Relaxed structures: Cmcm ScSi(001) on P213 PdGa(100)

5 cells of ScSi(001) on 4 of PdGa(100), with [010] along [010]; the film is strained by −1.1% and −1.9% in the plane and +1.1% along its normal. The learned potential PET-MAD placed the film on the substrate, for up to three pairs of terminations. DFT then relaxed up to 6 Å on each side of the interface, with the rest of the substrate held and the rest of the film rigid, and the same atoms of each slab alone.

The interface (40 Ga, 40 Pd, 35 Sc and 35 Si atoms), relaxed in r2SCAN+rVV10:
150
Lattice="-9.7789 0 0 -4.8894 -9.7789 0 0 0 38.4" pbc="T T F"
Ga -12.994 -7.931 7.412
Ga -8.104 -7.931 7.412
Ga -8.104 -3.042 7.412
Ga -3.215 -3.042 7.412
Pd -8.997 -5.521 7.466
Pd -4.107 -5.521 7.466
Pd -8.997 -0.631 7.466
Pd -4.107 -0.631 7.466
Ga -11.429 -5.607 8.102
Ga -6.54 -5.607 8.102
Ga -6.54 -0.718 8.102
Ga -1.65 -0.718 8.102
Pd -10.517 -8.027 8.313
Pd -5.628 -8.027 8.313
Pd -10.517 -3.138 8.313
Pd -5.628 -3.138 8.313
Pd -12.938 -9.018 9.806
Pd -8.048 -9.018 9.806
Ga -9.029 -6.549 9.796
Ga -4.139 -6.549 9.796
Pd -8.048 -4.128 9.806
Pd -3.159 -4.128 9.806
Ga -9.029 -1.659 9.796
Ga -4.139 -1.659 9.796
Ga -10.556 -8.998 10.677
Ga -5.666 -8.998 10.677
Pd -11.517 -6.594 10.745
Pd -6.628 -6.594 10.745
Ga -10.556 -4.108 10.677
Ga -5.666 -4.108 10.677
Pd -6.628 -1.705 10.745
Pd -1.738 -1.705 10.745
Ga -12.991 -8.102 12.224
Ga -8.102 -8.102 12.224
Pd -9.083 -5.586 12.152
Pd -4.193 -5.586 12.152
Ga -8.102 -3.212 12.224
Ga -3.212 -3.212 12.224
Pd -9.083 -0.696 12.152
Pd -4.193 -0.696 12.152
Pd -5.595 -8.008 13.143
Ga -11.49 -5.626 13.097
Ga -6.588 -5.602 13.079
Pd -10.485 -3.105 13.149
Ga -6.598 -0.756 13.128
Ga -1.691 -0.735 13.104
Pd -10.505 -8.049 13.153
Pd -5.592 -3.116 13.189
Pd -12.947 -9.061 14.627
Pd -8.068 -9.081 14.579
Ga -9.064 -6.568 14.608
Pd -3.201 -4.162 14.611
Pd -8.021 -4.138 14.607
Ga -4.162 -6.524 14.68
Ga -9.013 -1.668 14.729
Ga -4.168 -1.635 14.73
Ga -10.51 -9.03 15.531
Ga -5.682 -9.002 15.527
Pd -6.662 -6.673 15.476
Ga -10.576 -4.09 15.451
Pd -11.563 -6.561 15.558
Ga -5.623 -4.115 15.567
Pd -1.752 -1.664 15.606
Pd -6.618 -1.712 15.705
Pd -9.187 -5.533 16.901
Ga -13.132 -7.925 17.013
Ga -3.276 -3.152 17.007
Ga -8.053 -8.169 17.087
Pd -9.192 -0.547 17.139
Ga -8.104 -3.103 17.228
Pd -4.134 -5.459 17.43
Pd -4.3 -0.769 17.395
Ga -6.81 -5.455 17.553
Pd -10.439 -7.856 17.834
Pd -10.468 -3.117 17.855
Ga -6.78 -0.273 17.893
Pd -5.724 -7.683 18.218
Ga -1.813 -0.923 18.157
Ga -11.407 -5.45 18.285
Pd -5.755 -3.235 18.38
Si -5.487 -5.362 19.673
Sc -13.125 -7.304 19.819
Sc -8.407 -5.195 19.8
Sc -3.334 -3.321 19.829
Si -5.494 -1.309 19.794
Si -5.552 -9.302 19.902
Sc -8.342 -9.091 19.858
Sc -8.363 -1.509 19.85
Si -10.435 -7.196 20.058
Si -10.45 -3.338 20.139
Sc -6.127 -7.229 21.635
Sc -6.112 -3.343 21.643
Si -13.747 -9.225 21.696
Sc -11.039 -9.221 21.745
Si -8.835 -7.187 21.749
Si -3.993 -5.299 21.653
Si -3.992 -1.364 21.686
Sc -11.051 -5.297 21.819
Si -8.82 -3.342 21.795
Sc -1.282 -1.342 21.79
Si -5.537 -5.285 23.544
Sc -8.28 -9.205 23.577
Si -5.533 -9.165 23.584
Sc -13.169 -7.234 23.566
Si -10.42 -7.242 23.617
Sc -8.261 -5.284 23.633
Si -10.418 -3.315 23.622
Sc -3.396 -3.337 23.568
Sc -8.271 -1.358 23.607
Si -5.533 -1.387 23.567
Si -13.737 -9.203 25.445
Sc -11.009 -9.184 25.445
Si -8.848 -7.248 25.445
Sc -6.119 -7.228 25.445
Sc -11.009 -5.272 25.445
Si -3.958 -5.292 25.445
Si -8.848 -3.336 25.445
Sc -6.119 -3.317 25.445
Si -3.958 -1.38 25.445
Sc -1.23 -1.361 25.445
Sc -8.24 -9.196 27.275
Si -5.508 -9.191 27.271
Sc -13.129 -7.24 27.275
Si -10.397 -7.235 27.271
Sc -8.24 -5.285 27.275
Si -5.508 -5.279 27.271
Si -10.397 -3.324 27.271
Sc -3.35 -3.329 27.275
Sc -8.24 -1.373 27.275
Si -5.508 -1.368 27.271
Si -13.736 -9.197 29.128
Sc -10.987 -9.192 29.146
Si -8.847 -7.241 29.128
Sc -6.097 -7.237 29.146
Sc -10.987 -5.281 29.146
Si -3.957 -5.285 29.128
Si -8.847 -3.329 29.128
Sc -6.097 -3.325 29.146
Si -3.957 -1.373 29.128
Sc -1.208 -1.369 29.146
Sc -8.268 -9.195 30.934
Sc -13.158 -7.239 30.934
Sc -8.268 -5.283 30.934
Sc -3.379 -3.327 30.934
Sc -8.268 -1.372 30.934
Si -5.344 -9.194 31.04
Si -10.233 -7.238 31.04
Si -5.344 -5.282 31.04
Si -10.233 -3.326 31.04
Si -5.344 -1.371 31.04

The strained slab of Cmcm ScSi(001) alone (35 Sc and 35 Si atoms), relaxed in r2SCAN+rVV10:
70
Lattice="-9.7789 0 0 -4.8894 -9.7789 0 0 0 25.6" pbc="T T F"
Si -5.37 -9.135 7.143
Si -10.259 -7.179 7.143
Si -5.37 -5.224 7.143
Si -10.259 -3.268 7.143
Si -5.37 -1.312 7.143
Sc -8.293 -9.132 7.265
Sc -13.182 -7.176 7.265
Sc -8.293 -5.221 7.265
Sc -3.404 -3.265 7.265
Sc -8.293 -1.309 7.265
Si -13.783 -9.131 9.063
Sc -11.005 -9.131 9.054
Si -8.894 -7.175 9.063
Sc -6.116 -7.176 9.055
Sc -11.005 -5.22 9.054
Si -4.004 -5.219 9.063
Si -8.894 -3.264 9.063
Sc -6.116 -3.264 9.055
Si -4.004 -1.308 9.063
Sc -1.226 -1.308 9.054
Sc -8.286 -9.135 10.934
Si -5.564 -9.13 10.948
Sc -13.175 -7.179 10.934
Si -10.453 -7.174 10.948
Sc -8.286 -5.223 10.934
Si -5.564 -5.218 10.948
Si -10.453 -3.263 10.948
Sc -3.396 -3.267 10.934
Sc -8.286 -1.312 10.934
Si -5.564 -1.307 10.948
Si -13.761 -9.143 12.803
Sc -11.032 -9.123 12.802
Si -8.871 -7.187 12.803
Sc -6.143 -7.167 12.802
Sc -11.032 -5.212 12.802
Si -3.982 -5.231 12.803
Si -8.871 -3.276 12.803
Sc -6.143 -3.256 12.802
Si -3.982 -1.32 12.803
Sc -1.254 -1.3 12.802
Sc -8.263 -9.136 14.632
Si -5.531 -9.13 14.628
Sc -13.153 -7.18 14.632
Si -10.421 -7.175 14.628
Sc -8.263 -5.224 14.632
Si -5.531 -5.219 14.628
Si -10.421 -3.263 14.628
Sc -3.374 -3.268 14.632
Sc -8.263 -1.313 14.632
Si -5.531 -1.307 14.628
Si -13.76 -9.136 16.485
Sc -11.01 -9.132 16.503
Si -8.87 -7.18 16.485
Sc -6.121 -7.176 16.503
Sc -11.01 -5.22 16.503
Si -3.981 -5.224 16.485
Si -8.87 -3.269 16.485
Sc -6.121 -3.264 16.503
Si -3.981 -1.313 16.485
Sc -1.231 -1.309 16.503
Sc -8.292 -9.134 18.292
Sc -13.181 -7.178 18.292
Sc -8.292 -5.223 18.292
Sc -3.403 -3.267 18.292
Sc -8.292 -1.311 18.292
Si -5.368 -9.133 18.397
Si -10.257 -7.177 18.397
Si -5.368 -5.222 18.397
Si -10.257 -3.266 18.397
Si -5.368 -1.31 18.397
